Relaxed surfaces of Ti3TaGa2N2 (P3m1)

Miller indices refer to the conventional cell with roughly a = 3.0 Å, c = 13.4 Å. A slab's termination, or an adsorbate's site, needn't be the most stable one. Unless it was free, the lattice is the bulk crystal's, which may come from another functional.

A (10-10) slab (8 Ga, 8 N, 4 Ta and 12 Ti atoms), relaxed in r2SCAN with the first 16 atoms held:
32
Lattice="3.0013 0 0 0 13.4337 0 0 0 26.1632" pbc="T T F"
Ga 0 2.184 10.916
Ti 0 6.658 10.916
Ta 0 11.02 10.916
N 1.501 5.496 11.782
N 1.501 12.34 11.782
Ti 0 0.029 12.648
Ti 0 4.347 12.648
Ga 0 8.805 12.648
Ga 1.501 2.184 13.515
Ti 1.501 6.658 13.515
Ta 1.501 11.02 13.515
N 0 5.496 14.381
N 0 12.34 14.381
Ti 1.501 0.029 15.248
Ti 1.501 4.347 15.248
Ga 1.501 8.805 15.248
Ga 0 8.803 7.582
Ti 1.501 6.663 8.466
Ta 1.501 10.993 8.481
N 0 5.44 9.103
N 0 12.377 9.057
Ti 1.501 4.395 10.043
Ti 1.501 13.39 10.003
Ga 1.501 8.793 10.1
Ga 0 2.181 16.055
Ti 0 6.61 16.104
Ta 0 11.078 16.073
N 1.501 5.57 17.054
N 1.501 12.194 17.083
Ti 0 4.355 17.689
Ti 0 13.426 17.687
Ga 1.501 2.174 18.5

A (10-11) slab (8 Ga, 8 N, 4 Ta and 12 Ti atoms), relaxed in r2SCAN with the first 12 atoms held:
32
Lattice="3.0013 0 0 1.5006 13.6829 0 0 0 24.8795" pbc="T T F"
Ti 1.501 5.385 10.624
Ti 3.001 12.23 11.066
N 3.001 4.079 11.254
Ta 1.501 9.667 11.452
Ti 1.501 2.787 11.886
Ga 3.001 0.498 12.326
N 3.001 10.798 12.554
Ga 1.501 7.164 12.733
Ti 3.001 4.891 13.176
Ti 1.501 11.736 13.618
N 1.501 3.586 13.806
Ta 3.001 9.174 14.004
N 3.001 11.842 7.636
Ga 1.501 8.097 7.794
Ti 3.001 5.849 8.223
Ti 1.501 12.67 8.468
N 1.501 4.534 8.617
Ta 3.001 10.231 8.818
Ti 3.001 3.33 9.34
Ga 1.501 1.023 9.73
N 1.501 11.292 9.988
Ga 3.001 7.672 10.238
Ti 3.001 2.272 14.429
Ga 3.001 13.652 14.861
N 1.501 10.326 15.097
Ga 3.001 6.624 15.388
Ti 1.501 4.334 15.71
Ti 3.001 11.206 16.233
N 3.001 3.14 16.438
Ta 1.501 8.688 16.407
Ti 1.501 1.839 16.848
Ga 1.501 13.279 17.281

A (01-11) slab (8 Ga, 8 N, 4 Ta and 12 Ti atoms), relaxed in r2SCAN with the first 13 atoms held:
32
Lattice="3.0013 0 0 -1.5006 13.6829 0 0 0 25.9544" pbc="T T F"
N 1.501 12.938 11.032
Ti 0 7.195 11.26
Ti 1.501 0.522 11.669
Ga 0 2.802 12.11
N 1.501 6.219 12.332
Ga 0 9.632 12.554
Ta 1.501 11.972 12.984
Ti 0 5.255 13.401
N 0 13.432 13.584
Ti 1.501 7.689 13.812
Ti 0 1.016 14.221
Ga 1.501 3.296 14.662
N 0 6.713 14.884
Ga 0 8.697 7.56
Ta 1.501 10.994 8.057
N 0 12.454 8.356
Ti 1.501 6.787 8.825
Ti 1.501 13.619 9.093
Ga 1.501 2.298 9.602
N 0 5.733 9.688
Ga 1.501 9.153 10.078
Ta 0 11.494 10.462
Ti 1.501 4.806 10.751
Ga 1.501 10.185 15.246
Ta 0 12.541 15.494
Ti 1.501 5.723 15.964
N 0 0.146 16.274
Ti 0 8.132 16.369
Ti 1.501 1.449 16.651
Ga 0 3.663 17.207
N 1.501 7.288 17.495
Ti 0 6.216 18.253

A (10-12) slab (10 Ga, 10 N, 5 Ta and 15 Ti atoms), relaxed in r2SCAN with the first 16 atoms held:
40
Lattice="3.0013 0 0 0 14.4045 0 0 0 27.4877" pbc="T T F"
Ta 0 9.027 11.481
Ti 1.501 11.617 11.555
Ti 1.501 4.02 12.331
Ga 0 6.336 12.298
N 0 2.624 12.72
N 1.501 9.945 12.766
Ti 1.501 1.24 13.113
Ga 0 13.314 13.141
Ta 1.501 8.089 13.905
Ti 0 10.679 13.979
Ga 1.501 5.398 14.722
Ti 0 3.082 14.755
N 1.501 1.686 15.144
N 0 9.007 15.19
Ti 0 0.302 15.537
Ga 1.501 12.376 15.565
Ti 1.501 5.826 7.631
Ga 0 8.128 7.575
N 0 4.457 7.787
Ga 0 0.711 8.347
Ti 1.501 3.156 8.305
Ta 1.501 9.976 9.061
Ti 0 12.49 9.111
Ti 0 4.95 9.924
Ga 1.501 7.28 9.907
N 1.501 3.548 10.311
N 0 10.867 10.327
Ti 0 2.169 10.719
Ga 1.501 14.243 10.672
Ta 0 7.141 16.287
Ti 1.501 9.736 16.431
Ti 1.501 2.069 17.16
Ga 0 4.401 17.261
N 1.501 8.035 17.613
N 0 0.757 17.66
Ti 1.501 13.807 17.847
Ga 0 11.507 17.999
Ta 1.501 6.272 18.734
Ti 0 8.684 18.803
N 0 7.01 19.81
